Relaxed crystal structures

Sc2Pt2Pb (P4/mbm), relaxed in r2SCAN:
{"group": "P4/mbm", "cell": {"a": 7.736, "c": 3.263}, "sites": [["Sc", "4g", 0.1628, 0.6628, 0], ["Pt", "4h", 0.3702, 0.8702, 0.5], ["Pb", "2b", 0, 0, 0.5]]}

BaCdPb (P63mc), relaxed in r2SCAN:
{"group": "P6_3mc", "cell": {"a": 5.18, "c": 8.788}, "sites": [["Ba", "2a", 0, 0, 0.25], ["Cd", "2b", "1/3", "2/3", 0.034], ["Pb", "2b", "1/3", "2/3", 0.4609]]}

La2NiZnPb2 (P3m1), relaxed in r2SCAN:
{"group": "P3m1", "cell": {"a": 4.702, "c": 8.022}, "sites": [["La", "1a", 0, 0, 0.243], ["La", "1a", 0, 0, 0.7772], ["Ni", "1b", "1/3", "2/3", 0.0757], ["Pb", "1c", "2/3", "1/3", 1.0017], ["Zn", "1c", "2/3", "1/3", 0.5798], ["Pb", "1b", "1/3", "2/3", 0.4833]]}

BaCdPb (P-6m2), relaxed in r2SCAN:
{"group": "P-6m2", "cell": {"a": 4.979, "c": 5.091}, "sites": [["Ba", "1a", 0, 0, 0], ["Cd", "1d", "1/3", "2/3", 0.5], ["Pb", "1f", "2/3", "1/3", 0.5]]}

BaHgPb (P3m1), relaxed in r2SCAN:
{"group": "P3m1", "cell": {"a": 5.048, "c": 14.524}, "sites": [["Ba", "1a", 0, 0, 0], ["Ba", "1a", 0, 0, 0.3349], ["Ba", "1a", 0, 0, 0.6642], ["Hg", "1b", "1/3", "2/3", 0.1848], ["Pb", "1c", "2/3", "1/3", 0.1586], ["Hg", "1c", "2/3", "1/3", 0.5174], ["Pb", "1b", "1/3", "2/3", 0.4883], ["Hg", "1b", "1/3", "2/3", 0.8429], ["Pb", "1c", "2/3", "1/3", 0.8183]]}

CaZnPb (P3m1), relaxed in r2SCAN:
{"group": "P3m1", "cell": {"a": 4.663, "c": 12.237}, "sites": [["Ca", "1a", 0, 0, 0], ["Ca", "1a", 0, 0, 0.3345], ["Ca", "1a", 0, 0, 0.6593], ["Zn", "1b", "1/3", "2/3", 0.2045], ["Pb", "1c", "2/3", "1/3", 0.155], ["Zn", "1c", "2/3", "1/3", 0.5376], ["Pb", "1b", "1/3", "2/3", 0.4822], ["Zn", "1b", "1/3", "2/3", 0.8431], ["Pb", "1c", "2/3", "1/3", 0.8081]]}

SrCaZn2Pb2 (P3m1), relaxed in r2SCAN:
{"group": "P3m1", "cell": {"a": 4.764, "c": 8.073}, "sites": [["Ca", "1a", 0, 0, 0.25], ["Sr", "1a", 0, 0, 0.7533], ["Zn", "1b", "1/3", "2/3", 0.0713], ["Pb", "1c", "2/3", "1/3", 0.9853], ["Zn", "1c", "2/3", "1/3", 0.5363], ["Pb", "1b", "1/3", "2/3", 0.462]]}

SrCa2Zn3Pb3 (P3m1), relaxed in r2SCAN:
{"group": "P3m1", "cell": {"a": 4.687, "c": 12.619}, "sites": [["Sr", "1a", 0, 0, 0], ["Ca", "1a", 0, 0, 0.3371], ["Ca", "1a", 0, 0, 0.652], ["Zn", "1b", "1/3", "2/3", 0.2154], ["Pb", "1c", "2/3", "1/3", 0.1665], ["Zn", "1c", "2/3", "1/3", 0.5313], ["Pb", "1b", "1/3", "2/3", 0.4804], ["Zn", "1b", "1/3", "2/3", 0.8153], ["Pb", "1c", "2/3", "1/3", 0.8011]]}
